Relaxed structures from a DFT study of Ba on Mo's site in free-standing monolayer 2H-MoS2

They can include metastable forms and reference structures, such as a clean host or a free molecule. Learned potentials proposed many of the starting structures, and made any amorphous part.

A slab (BaMo35S72, charge +2), relaxed in HSE06:
108
Lattice="18.902 0 0 -9.451 16.3696 0 0 0 19" pbc="T T F"
Ba 9.446 16.366 6.791
S -0.005 2.047 8.923
S -7.681 15.341 8.924
S 7.67 15.341 8.925
S 3.142 1.814 9.049
S 15.749 1.814 9.049
S 9.446 12.732 9.049
S 6.311 1.822 9.082
S 9.446 1.82 9.1
S 12.58 1.822 9.083
S 7.876 4.547 9.099
S 11.015 4.547 9.099
S -1.603 4.633 9.062
S 1.592 4.633 9.062
S 4.734 4.554 9.082
S 14.157 4.554 9.082
S -3.162 7.295 9.095
S -0.005 7.312 9.088
S 3.152 7.295 9.095
S 6.299 7.27 9.1
S 9.446 7.265 9.099
S 12.592 7.27 9.1
S -4.714 9.983 9.096
S -1.575 10.004 9.105
S 1.564 10.004 9.105
S 4.703 9.983 9.096
S 7.869 9.983 9.083
S 11.022 9.983 9.083
S -6.24 12.665 9.062
S -3.121 12.709 9.088
S -0.005 12.722 9.105
S 3.111 12.709 9.088
S 6.23 12.665 9.062
S -4.643 15.432 9.062
S 4.632 15.432 9.062
S -1.557 15.451 9.095
S 1.546 15.451 9.096
Mo 6.321 0.001 10.632
Mo 12.57 0.001 10.633
Mo 4.713 2.721 10.614
Mo 7.87 2.729 10.645
Mo 11.021 2.729 10.646
Mo 14.178 2.721 10.614
Mo -1.558 2.787 10.566
Mo 1.547 2.787 10.566
Mo -0.005 5.491 10.618
Mo 3.162 5.474 10.632
Mo 6.299 5.451 10.645
Mo 12.592 5.451 10.646
Mo 15.729 5.474 10.632
Mo 7.874 8.179 10.646
Mo 11.017 8.179 10.646
Mo 6.286 10.885 10.633
Mo 9.446 10.917 10.615
Mo 12.605 10.885 10.632
Mo -7.816 13.626 10.566
Mo -4.698 13.619 10.618
Mo 4.687 13.619 10.619
Mo 7.806 13.626 10.567
Mo -6.264 16.316 10.566
Mo 6.253 16.316 10.566
Mo 9.446 0 10.651
Mo 9.446 5.453 10.651
Mo -1.582 8.189 10.652
Mo 1.571 8.189 10.652
Mo 4.723 8.18 10.652
Mo 14.168 8.18 10.651
Mo -3.149 10.905 10.652
Mo -0.005 10.91 10.66
Mo 3.138 10.905 10.652
Mo -1.573 13.635 10.652
Mo 1.562 13.635 10.652
S -0.006 1.849 12.025
S -7.852 15.44 12.026
S 7.841 15.44 12.027
S 3.095 1.787 12.116
S 15.796 1.787 12.117
S 9.446 12.786 12.117
S 6.28 1.821 12.182
S 9.446 1.823 12.199
S 12.611 1.821 12.182
S 4.717 4.528 12.182
S 7.87 4.543 12.2
S 11.021 4.543 12.2
S 14.174 4.528 12.182
S -1.586 4.564 12.154
S 1.575 4.563 12.154
S -3.161 7.274 12.2
S -0.005 7.278 12.198
S 3.15 7.274 12.2
S 6.302 7.268 12.199
S 9.446 7.273 12.2
S 12.589 7.268 12.199
S -4.732 9.995 12.2
S -1.581 10 12.209
S 1.57 10 12.209
S 4.721 9.995 12.2
S 7.883 10.011 12.182
S 11.009 10.011 12.182
S -6.291 12.714 12.155
S -3.151 12.726 12.198
S -0.005 12.729 12.209
S 3.14 12.726 12.198
S 6.281 12.714 12.155
S -4.711 15.451 12.155
S -1.577 15.46 12.2
S 1.566 15.46 12.2
S 4.7 15.451 12.155

A slab (BaMo35S72, charge +2), relaxed in HSE06:
108
Lattice="18.902 0 0 -9.451 16.3696 0 0 0 19" pbc="T T F"
Ba 9.45 16.368 6.794
S -0.001 2.054 8.914
S -7.666 15.339 8.906
S 3.147 1.818 9.037
S 7.704 15.361 8.969
S 6.317 1.825 9.075
S 9.453 1.822 9.095
S 12.589 1.824 9.084
S 15.756 1.81 9.06
S 11.021 4.549 9.094
S -1.598 4.632 9.061
S 1.597 4.638 9.056
S 4.739 4.558 9.076
S 7.882 4.551 9.092
S 14.164 4.554 9.081
S -3.157 7.297 9.091
S 0 7.314 9.085
S 3.157 7.299 9.092
S 6.304 7.275 9.096
S 9.45 7.27 9.094
S 12.598 7.273 9.095
S -4.709 9.986 9.09
S -1.569 10.007 9.1
S 1.571 10.008 9.103
S 4.711 9.989 9.096
S 7.873 9.99 9.084
S 11.025 9.988 9.08
S -6.238 12.668 9.058
S -3.116 12.712 9.083
S 0.002 12.726 9.102
S 3.12 12.714 9.092
S 6.24 12.675 9.074
S 9.445 12.739 9.057
S -4.634 15.433 9.053
S 4.647 15.436 9.074
S -1.551 15.454 9.09
S 1.556 15.454 9.095
Mo 6.326 0.004 10.626
Mo 9.451 0.003 10.647
Mo 12.576 0.004 10.636
Mo 4.718 2.724 10.605
Mo 7.876 2.732 10.638
Mo 11.026 2.732 10.642
Mo 14.183 2.724 10.618
Mo -1.553 2.789 10.57
Mo 1.552 2.789 10.554
Mo 0 5.493 10.615
Mo 3.167 5.476 10.628
Mo 6.304 5.454 10.639
Mo 9.451 5.456 10.645
Mo 12.598 5.454 10.641
Mo 15.735 5.476 10.63
Mo -1.576 8.192 10.648
Mo 1.576 8.192 10.649
Mo 4.728 8.183 10.649
Mo 7.879 8.183 10.642
Mo 11.023 8.183 10.64
Mo 14.174 8.183 10.646
Mo -3.144 10.908 10.647
Mo 6.292 10.888 10.637
Mo 9.451 10.921 10.617
Mo 12.61 10.888 10.628
Mo -7.812 13.63 10.565
Mo -4.694 13.623 10.612
Mo -1.568 13.638 10.647
Mo 4.693 13.622 10.628
Mo 7.812 13.631 10.588
Mo -6.259 16.318 10.551
Mo 6.26 16.319 10.589
Mo 0 10.913 10.656
Mo 3.144 10.908 10.653
Mo 1.568 13.638 10.652
S -0.001 1.842 12.015
S -7.86 15.45 12.007
S 3.099 1.788 12.105
S 15.799 1.796 12.128
S 1.58 4.562 12.149
S -6.285 12.718 12.15
S 9.456 12.785 12.125
S 7.826 15.431 12.071
S -4.711 15.456 12.146
S 6.284 1.824 12.174
S 9.449 1.827 12.194
S 12.614 1.826 12.183
S 4.722 4.529 12.175
S 7.875 4.546 12.193
S 11.026 4.547 12.195
S 14.179 4.534 12.181
S -1.58 4.569 12.153
S -3.155 7.278 12.195
S -0.001 7.28 12.194
S 3.154 7.275 12.196
S 6.307 7.269 12.195
S 9.452 7.275 12.195
S 12.595 7.272 12.193
S -4.726 9.998 12.194
S -1.577 10.003 12.204
S 1.574 10.002 12.206
S 4.725 9.995 12.2
S 7.889 10.011 12.183
S 11.017 10.012 12.18
S -3.147 12.729 12.192
S -0.003 12.732 12.205
S 3.141 12.727 12.201
S 6.282 12.711 12.167
S -1.574 15.464 12.194
S 1.568 15.463 12.199
S 4.698 15.454 12.167

A slab (BaMo35S72, charge +1, net moment 1 μB), relaxed in HSE06:
108
Lattice="18.902 0 0 -9.451 16.3696 0 0 0 19" pbc="T T F"
S -0.004 2.737 7.622
S -7.143 15.017 7.619
S 7.144 15.022 7.617
S 9.452 12.629 7.941
Ba 0.003 0.038 7.993
S 3.157 1.836 7.97
S 15.737 1.842 7.968
S 6.355 1.823 8.149
S 12.541 1.824 8.148
S -1.659 4.863 8.082
S 1.653 4.86 8.082
S -6.093 12.513 8.068
S 6.092 12.516 8.066
S -4.453 15.381 8.069
S 4.451 15.382 8.067
S 9.449 1.813 8.215
S 4.756 4.594 8.16
S 7.886 4.554 8.209
S 11.012 4.554 8.209
S 14.141 4.596 8.161
S 6.291 7.274 8.225
S 9.449 7.252 8.212
S 12.608 7.274 8.227
S -3.166 7.358 8.232
S -0.002 7.414 8.217
S 3.162 7.358 8.231
S 7.84 9.93 8.155
S 11.059 9.93 8.157
S -4.667 9.953 8.228
S 4.664 9.954 8.226
S -3.047 12.668 8.209
S 3.044 12.669 8.207
S -1.509 15.432 8.218
S 1.506 15.432 8.218
S -1.558 10.019 8.269
S 1.554 10.02 8.268
S -0.002 12.709 8.262
Mo -1.588 2.954 9.44
Mo 1.581 2.954 9.445
Mo -7.741 13.511 9.409
Mo 7.74 13.514 9.409
Mo 6.136 16.262 9.447
Mo -6.137 16.259 9.451
Mo 4.719 2.72 9.627
Mo 14.178 2.72 9.626
Mo 9.449 10.894 9.623
Mo 6.358 0.004 9.716
Mo 12.54 0.004 9.715
Mo 7.875 2.732 9.747
Mo 11.023 2.732 9.747
Mo 3.186 5.52 9.731
Mo 15.713 5.52 9.732
Mo -0.002 5.569 9.685
Mo 12.632 10.85 9.724
Mo 6.267 10.851 9.722
Mo -4.65 13.595 9.671
Mo 4.648 13.596 9.67
Mo 9.449 0.004 9.784
Mo 6.305 5.451 9.754
Mo 9.449 5.45 9.767
Mo 12.593 5.451 9.755
Mo -1.581 8.217 9.812
Mo 1.578 8.217 9.811
Mo 4.729 8.184 9.798
Mo 7.878 8.168 9.754
Mo 11.021 8.168 9.755
Mo 14.169 8.184 9.8
Mo -3.135 10.901 9.807
Mo -0.001 10.918 9.837
Mo 3.133 10.901 9.805
Mo -1.556 13.633 9.8
Mo 1.554 13.633 9.799
S -0.001 1.87 10.729
S -7.898 15.474 10.682
S 7.9 15.477 10.676
S 3.024 1.757 10.995
S 15.873 1.758 10.993
S 9.45 12.836 10.984
S 6.243 1.833 11.247
S 12.655 1.833 11.246
S -1.575 4.554 11.182
S 1.572 4.556 11.183
S 7.913 10.031 11.25
S -6.329 12.748 11.159
S 6.327 12.749 11.158
S -4.737 15.458 11.173
S 4.736 15.46 11.17
S 9.449 1.839 11.314
S 4.713 4.482 11.251
S 7.869 4.537 11.311
S 11.029 4.537 11.311
S 14.184 4.482 11.252
S -3.166 7.271 11.347
S -0.001 7.28 11.336
S 3.163 7.271 11.345
S 6.32 7.258 11.325
S 9.449 7.272 11.315
S 12.578 7.257 11.326
S -4.745 10.003 11.343
S 4.742 10.003 11.341
S 10.984 10.031 11.251
S -3.165 12.742 11.324
S 3.163 12.743 11.323
S -1.582 15.479 11.329
S 1.58 15.479 11.328
S -1.583 10.01 11.383
S 1.581 10.01 11.382
S -0.001 12.745 11.376

A slab (BaMo35S72, charge +1, net moment 1 μB), relaxed in HSE06:
108
Lattice="18.902 0 0 -9.451 16.3696 0 0 0 19" pbc="T T F"
Ba 18.861 0.025 6.848
S -7.643 15.324 8.779
S 0.001 2.06 8.918
S 7.668 15.339 8.916
S 3.151 1.845 8.971
S 6.325 1.825 9.012
S 9.461 1.82 9.041
S 12.605 1.821 9.04
S 15.793 1.794 9.049
S 7.886 4.55 9.037
S 11.03 4.544 9.043
S 14.176 4.542 9.04
S -1.592 4.631 9.028
S 1.596 4.641 9.015
S 4.74 4.562 9.024
S -3.153 7.295 9.041
S 0.001 7.314 9.037
S 3.156 7.299 9.04
S 6.303 7.273 9.041
S 9.453 7.264 9.037
S 12.605 7.265 9.041
S -4.706 9.983 9.027
S -1.567 10.005 9.044
S 1.57 10.006 9.049
S 4.707 9.985 9.04
S 7.869 9.982 9.023
S 11.033 9.977 9.012
S -6.236 12.662 8.974
S -3.114 12.71 9.015
S 0.002 12.723 9.044
S 3.117 12.71 9.037
S 6.229 12.666 9.014
S 9.428 12.715 8.969
S -4.634 15.437 8.974
S 4.644 15.432 9.028
S -1.549 15.452 9.028
S 1.556 15.451 9.041
Mo 4.729 2.721 10.545
Mo 1.583 2.796 10.514
Mo 9.458 10.911 10.544
Mo -7.825 13.628 10.461
Mo -4.698 13.624 10.533
Mo 7.822 13.599 10.512
Mo -6.266 16.329 10.462
Mo 6.326 0.003 10.557
Mo 9.449 -0.001 10.59
Mo 7.88 2.729 10.581
Mo 11.032 2.728 10.591
Mo 14.193 2.717 10.581
Mo -1.532 2.814 10.567
Mo 12.604 5.45 10.591
Mo -3.165 5.483 10.587
Mo 0.001 5.503 10.576
Mo 3.168 5.482 10.579
Mo 6.308 5.454 10.584
Mo 9.456 5.453 10.59
Mo -4.727 8.186 10.59
Mo -1.576 8.198 10.596
Mo 1.578 8.196 10.598
Mo 4.729 8.182 10.595
Mo 7.881 8.178 10.584
Mo 11.026 8.179 10.58
Mo -3.145 10.91 10.584
Mo -0.002 10.913 10.6
Mo 3.142 10.904 10.598
Mo 6.287 10.884 10.578
Mo 12.611 10.888 10.557
Mo -1.571 13.637 10.584
Mo 1.563 13.634 10.596
Mo 4.686 13.616 10.576
Mo 6.249 16.288 10.567
Mo 3.12 16.368 10.587
S -7.952 15.504 11.819
S 3.109 1.789 12.044
S -0.004 1.909 12.025
S 9.455 12.78 12.043
S 7.799 15.419 12.021
S 6.289 1.816 12.112
S 9.45 1.822 12.136
S 12.616 1.82 12.136
S 15.81 1.784 12.097
S 4.729 4.525 12.118
S 7.878 4.543 12.136
S 11.029 4.544 12.141
S 14.182 4.533 12.136
S -1.581 4.602 12.126
S 1.589 4.569 12.107
S -3.158 7.29 12.145
S 0.002 7.294 12.147
S 3.158 7.279 12.145
S 6.311 7.269 12.138
S 9.455 7.274 12.136
S 12.597 7.273 12.136
S -4.73 10.008 12.13
S -1.581 10.011 12.147
S 4.726 9.995 12.145
S 7.896 10.01 12.118
S 11.022 10.014 12.112
S -6.304 12.736 12.066
S -3.158 12.736 12.123
S -0.01 12.732 12.147
S 3.135 12.72 12.147
S 6.29 12.709 12.105
S 4.676 15.436 12.126
S -4.731 15.459 12.066
S -1.582 15.461 12.13
S 1.559 15.458 12.145
S 1.572 10.005 12.152

A slab (BaMo35S72, net moment 2 μB), relaxed in HSE06:
108
Lattice="18.902 0 0 -9.451 16.3696 0 0 0 19" pbc="T T F"
S -0.006 2.644 7.643
S -7.165 15.043 7.644
S 7.153 15.043 7.642
S 3.186 1.837 7.966
S 15.71 1.837 7.968
S 9.448 12.684 7.967
S 6.358 1.818 8.138
S 12.535 1.818 8.138
S 4.753 4.597 8.137
S 14.138 4.595 8.138
S -1.654 4.832 8.064
S 1.643 4.831 8.062
S 7.842 9.945 8.138
S 11.05 9.946 8.138
S -6.094 12.522 8.064
S 6.083 12.521 8.062
S -4.446 15.377 8.063
S 4.434 15.377 8.063
S 9.446 1.808 8.201
S 7.884 4.551 8.188
S 11.008 4.551 8.188
S 6.289 7.276 8.2
S 9.446 7.257 8.188
S 12.602 7.275 8.201
S -3.166 7.351 8.203
S -0.006 7.398 8.191
S 3.155 7.351 8.202
S -4.668 9.952 8.203
S -1.559 10.013 8.243
S 1.547 10.013 8.242
S 4.656 9.952 8.202
S -3.047 12.666 8.191
S -0.006 12.703 8.243
S 3.036 12.666 8.191
S -1.508 15.426 8.203
S 1.496 15.426 8.203
Ba 9.445 16.367 8.277
Mo -1.592 2.931 9.441
Mo 1.586 2.929 9.439
Mo -7.711 13.524 9.441
Mo 7.7 13.523 9.439
Mo -6.122 16.277 9.44
Mo 6.111 16.274 9.44
Mo 4.722 2.726 9.612
Mo 14.17 2.725 9.613
Mo 9.445 10.908 9.612
Mo 7.875 2.732 9.73
Mo 11.017 2.732 9.73
Mo 3.18 5.519 9.703
Mo 6.303 5.453 9.73
Mo 9.446 5.453 9.743
Mo 12.588 5.453 9.73
Mo 15.711 5.519 9.704
Mo -0.005 5.557 9.663
Mo 7.875 8.175 9.73
Mo 11.017 8.174 9.73
Mo 6.256 10.846 9.703
Mo 12.635 10.847 9.704
Mo -4.642 13.587 9.664
Mo 4.63 13.586 9.663
Mo -3.082 16.364 9.704
Mo 3.07 16.364 9.704
Mo -1.583 8.209 9.783
Mo 1.572 8.209 9.783
Mo 4.721 8.181 9.77
Mo 14.17 8.181 9.771
Mo -3.133 10.894 9.783
Mo -0.006 10.91 9.813
Mo 3.122 10.894 9.783
Mo -1.556 13.626 9.783
Mo 1.544 13.626 9.783
Mo -0.006 16.367 9.77
S -0.005 1.872 10.758
S -7.833 15.429 10.76
S 7.82 15.428 10.758
S 3.046 1.758 10.989
S 15.849 1.757 10.989
S 9.446 12.844 10.989
S 6.247 1.833 11.23
S 12.645 1.832 11.23
S 4.71 4.494 11.229
S 14.181 4.492 11.23
S -1.583 4.552 11.164
S 1.573 4.551 11.163
S 7.909 10.034 11.23
S 10.981 10.034 11.23
S -6.301 12.723 11.164
S 6.29 12.722 11.163
S -4.724 15.456 11.163
S 4.711 15.455 11.163
S 9.446 1.838 11.297
S 7.867 4.542 11.288
S 11.025 4.541 11.288
S -3.168 7.267 11.317
S -0.005 7.27 11.309
S 3.157 7.267 11.317
S 6.315 7.261 11.297
S 9.446 7.276 11.288
S 12.576 7.26 11.297
S -4.741 9.993 11.318
S 4.73 9.992 11.317
S -3.158 12.73 11.309
S 3.146 12.729 11.309
S -1.579 15.47 11.318
S 1.568 15.469 11.317
S -1.584 9.998 11.358
S 1.573 9.998 11.357
S -0.006 12.733 11.358

A slab (BaMo35S72, charge +2), relaxed in rev-vdW-DF2:
108
Lattice="19.0201 0 0 -9.5101 16.4719 0 0 0 19" pbc="T T F"
Ba -0.001 0 6.767
S -0.001 2.023 8.927
S -7.749 15.454 8.911
S 3.177 1.836 9.023
S 15.844 1.83 9.041
S 9.505 12.804 9.036
S -4.679 15.539 9.047
S 7.78 15.473 8.963
S 6.358 1.836 9.065
S 9.511 1.833 9.085
S 12.664 1.835 9.072
S -1.609 4.644 9.055
S 1.606 4.649 9.051
S 4.769 4.589 9.066
S 7.931 4.579 9.082
S 11.089 4.578 9.084
S 14.25 4.585 9.07
S -3.176 7.34 9.081
S 3.175 7.341 9.081
S 6.343 7.32 9.085
S 9.509 7.314 9.083
S 12.676 7.318 9.085
S -0.001 7.351 9.074
S 7.921 10.049 9.071
S 11.096 10.047 9.068
S -4.741 10.05 9.08
S -1.58 10.068 9.091
S 1.581 10.069 9.092
S 4.741 10.053 9.083
S -6.291 12.755 9.05
S -3.143 12.795 9.072
S 0.001 12.806 9.092
S 3.146 12.798 9.079
S 6.292 12.761 9.062
S 4.689 15.541 9.063
S -1.564 15.551 9.079
S 1.567 15.551 9.083
Mo 6.363 0.007 10.636
Mo 12.656 0.007 10.644
Mo 4.749 2.742 10.616
Mo 7.925 2.749 10.649
Mo 14.27 2.742 10.626
Mo -1.57 2.779 10.58
Mo 1.568 2.779 10.568
Mo 0 5.516 10.624
Mo 3.188 5.507 10.638
Mo 6.344 5.489 10.65
Mo 15.831 5.507 10.64
Mo 6.334 10.957 10.644
Mo 9.51 10.987 10.623
Mo 12.685 10.956 10.638
Mo -7.888 13.723 10.571
Mo -4.733 13.713 10.621
Mo 4.733 13.714 10.633
Mo 7.887 13.723 10.59
Mo -6.319 16.441 10.563
Mo 6.319 16.441 10.593
Mo 9.509 0.003 10.657
Mo 11.094 2.749 10.652
Mo 9.509 5.49 10.656
Mo 12.675 5.489 10.652
Mo -1.586 8.24 10.657
Mo 1.585 8.24 10.657
Mo 4.758 8.234 10.657
Mo 7.928 8.233 10.652
Mo 11.091 8.233 10.651
Mo 14.262 8.234 10.656
Mo -3.167 10.978 10.656
Mo 0 10.981 10.665
Mo 3.166 10.978 10.66
Mo -1.582 13.725 10.656
Mo 1.581 13.725 10.66
S -7.941 15.565 12.037
S -0.001 1.824 12.053
S 3.13 1.806 12.144
S 7.909 15.548 12.09
S 6.326 1.835 12.206
S 9.508 1.837 12.224
S 12.69 1.836 12.213
S 15.886 1.812 12.162
S -1.591 4.583 12.18
S 1.59 4.578 12.177
S 4.752 4.56 12.206
S 7.924 4.575 12.224
S 11.094 4.576 12.226
S 14.266 4.564 12.211
S -3.174 7.322 12.226
S 0 7.318 12.222
S 3.173 7.319 12.225
S 6.346 7.316 12.224
S 9.51 7.32 12.225
S 12.673 7.317 12.224
S -4.757 10.063 12.225
S -1.588 10.065 12.232
S 1.585 10.064 12.233
S 4.755 10.061 12.228
S 7.936 10.072 12.211
S 11.086 10.073 12.209
S -6.339 12.805 12.175
S -3.174 12.813 12.221
S -0.002 12.813 12.232
S 3.169 12.811 12.227
S 6.335 12.799 12.188
S 9.514 12.853 12.157
S -4.753 15.56 12.173
S -1.586 15.56 12.224
S 1.58 15.56 12.228
S 4.741 15.558 12.189

A slab (BaMo35S72, charge +1, net moment 1 μB), relaxed in rev-vdW-DF2:
108
Lattice="19.0201 0 0 -9.5101 16.4719 0 0 0 19" pbc="T T F"
S 0.01 2.662 7.609
S -7.19 15.147 7.61
S 7.14 15.107 7.61
S 15.815 1.831 7.947
S 3.244 1.871 7.929
S -1.656 4.84 8.04
S 1.662 4.852 8.043
S -6.143 12.617 8.043
S 9.495 12.793 7.951
S -4.472 15.484 8.046
S 6.409 1.835 8.133
S 12.617 1.832 8.134
S 4.794 4.633 8.131
S 14.227 4.62 8.12
S 7.896 10.014 8.133
S 11.114 10.014 8.121
S 6.113 12.591 8.056
S 4.447 15.471 8.057
Ba 9.473 16.443 8.092
S 9.508 1.821 8.198
S 7.938 4.583 8.183
S 11.077 4.579 8.179
S 6.332 7.324 8.195
S 9.504 7.304 8.179
S 12.68 7.321 8.184
S -3.184 7.389 8.186
S -0.002 7.437 8.176
S 3.178 7.391 8.197
S -4.703 10.02 8.187
S 4.688 10.013 8.201
S -1.569 10.075 8.23
S 1.559 10.073 8.236
S 3.05 12.743 8.187
S -3.068 12.751 8.178
S -0.007 12.786 8.237
S -1.518 15.529 8.2
S 1.504 15.526 8.203
Mo -1.592 2.928 9.449
Mo 1.618 2.917 9.42
Mo 7.744 13.608 9.447
Mo -6.171 16.415 9.42
Mo 6.145 16.38 9.441
Mo -7.764 13.629 9.454
Mo 14.268 2.744 9.621
Mo 4.762 2.75 9.622
Mo 9.51 10.988 9.622
Mo 6.404 0.002 9.721
Mo 12.603 0 9.726
Mo 7.93 2.753 9.749
Mo 11.09 2.751 9.747
Mo 3.203 5.543 9.718
Mo 6.349 5.492 9.747
Mo 12.671 5.488 9.737
Mo 15.812 5.537 9.707
Mo -0.003 5.574 9.662
Mo 7.927 8.23 9.745
Mo 11.087 8.231 9.737
Mo 6.301 10.916 9.724
Mo 12.702 10.925 9.709
Mo -4.682 13.681 9.665
Mo 4.659 13.672 9.678
Mo 9.504 0.003 9.791
Mo 9.509 5.491 9.757
Mo 4.754 8.229 9.788
Mo 14.257 8.231 9.772
Mo -1.593 8.253 9.787
Mo 1.583 8.252 9.794
Mo -3.158 10.965 9.788
Mo -0.008 10.976 9.824
Mo 3.142 10.96 9.8
Mo -1.571 13.716 9.797
Mo 1.553 13.713 9.801
S -0.006 1.802 10.713
S -7.946 15.562 10.72
S 7.888 15.535 10.761
S 3.074 1.774 11.013
S 15.951 1.757 11.019
S 9.498 12.939 11.021
S 1.577 4.546 11.178
S -1.585 4.565 11.186
S -6.345 12.814 11.19
S 6.33 12.809 11.199
S -4.783 15.565 11.18
S 4.751 15.551 11.197
S 6.291 1.848 11.269
S 9.51 1.854 11.338
S 12.732 1.851 11.266
S 4.745 4.526 11.267
S 14.274 4.523 11.259
S 7.923 4.575 11.326
S 11.1 4.575 11.321
S -3.187 7.304 11.338
S -0.007 7.302 11.332
S 6.36 7.31 11.336
S 9.511 7.327 11.321
S 12.658 7.309 11.323
S -4.777 10.058 11.339
S 7.969 10.102 11.265
S 11.053 10.102 11.26
S -3.187 12.813 11.335
S 3.164 12.808 11.346
S 3.174 7.304 11.352
S -1.6 10.056 11.383
S 1.579 10.055 11.39
S 4.761 10.054 11.356
S -0.012 12.81 11.391
S -1.596 15.569 11.355
S 1.578 15.568 11.358

A slab (BaMo35S72, net moment 2 μB), relaxed in rev-vdW-DF2:
108
Lattice="19.0201 0 0 -9.5101 16.4719 0 0 0 19" pbc="T T F"
S 0.002 2.654 7.623
S -7.208 15.144 7.622
S 7.213 15.146 7.623
S 3.212 1.852 7.949
S 9.513 12.766 7.949
S 15.814 1.853 7.95
S -1.656 4.858 8.045
S 1.659 4.857 8.044
S -6.13 12.607 8.045
S 6.134 12.608 8.044
S -4.472 15.479 8.045
S 4.476 15.479 8.044
S 6.403 1.832 8.121
S 12.622 1.833 8.121
S 4.789 4.627 8.121
S 14.235 4.627 8.121
S 7.899 10.012 8.121
S 11.126 10.012 8.121
S 9.512 1.823 8.183
S 7.94 4.583 8.172
S 11.084 4.583 8.172
S 6.336 7.324 8.183
S 9.512 7.306 8.171
S 12.689 7.325 8.183
S -3.178 7.398 8.185
S 0.002 7.444 8.171
S 3.182 7.398 8.184
S -4.691 10.019 8.184
S 4.695 10.019 8.184
S -1.562 10.079 8.223
S 1.565 10.078 8.223
S -3.061 12.75 8.172
S 3.065 12.75 8.171
S 0.002 12.787 8.223
S -1.511 15.526 8.184
S 1.515 15.527 8.184
Ba 0.004 0 8.279
Mo -1.599 2.94 9.443
Mo 1.605 2.939 9.443
Mo -7.764 13.614 9.443
Mo 7.768 13.614 9.442
Mo -6.161 16.39 9.443
Mo 6.165 16.389 9.442
Mo 4.758 2.746 9.615
Mo 14.267 2.746 9.615
Mo 9.512 10.981 9.615
Mo 12.61 -0.002 9.707
Mo 7.931 2.751 9.734
Mo 11.094 2.751 9.734
Mo 6.349 5.491 9.733
Mo 9.512 5.491 9.747
Mo 12.675 5.491 9.734
Mo -3.203 5.554 9.708
Mo 0.002 5.589 9.664
Mo 3.206 5.554 9.707
Mo 7.93 8.23 9.733
Mo 11.094 8.23 9.734
Mo -6.3 10.92 9.708
Mo 6.305 10.92 9.707
Mo -4.668 13.678 9.665
Mo 4.672 13.677 9.663
Mo -3.096 16.47 9.708
Mo 9.512 0.001 9.773
Mo -4.754 8.235 9.773
Mo 4.758 8.235 9.772
Mo -1.585 8.262 9.784
Mo 1.59 8.262 9.784
Mo -3.147 10.966 9.784
Mo 0.002 10.981 9.813
Mo 3.151 10.966 9.783
Mo -1.559 13.716 9.784
Mo 1.563 13.716 9.784
S 0.002 1.868 10.775
S -7.891 15.538 10.776
S 7.894 15.538 10.774
S 3.073 1.773 11.016
S 15.952 1.773 11.015
S 9.512 12.926 11.015
S -1.583 4.577 11.185
S 1.587 4.577 11.185
S -6.337 12.811 11.185
S 6.341 12.811 11.184
S -4.752 15.556 11.186
S 4.755 15.556 11.185
S 6.293 1.846 11.254
S 12.731 1.846 11.254
S 9.512 1.852 11.321
S 4.746 4.526 11.254
S 14.278 4.525 11.254
S 7.923 4.573 11.311
S 11.101 4.573 11.311
S -3.178 7.315 11.34
S 0.002 7.317 11.329
S 3.182 7.315 11.339
S 6.361 7.31 11.32
S 9.512 7.326 11.311
S 12.663 7.31 11.321
S -4.763 10.06 11.34
S 4.767 10.06 11.339
S 7.965 10.101 11.253
S 11.059 10.101 11.254
S -3.171 12.813 11.33
S 3.176 12.813 11.329
S -1.583 15.569 11.34
S 1.587 15.569 11.339
S -1.586 10.064 11.378
S 1.591 10.064 11.377
S 0.002 12.815 11.378
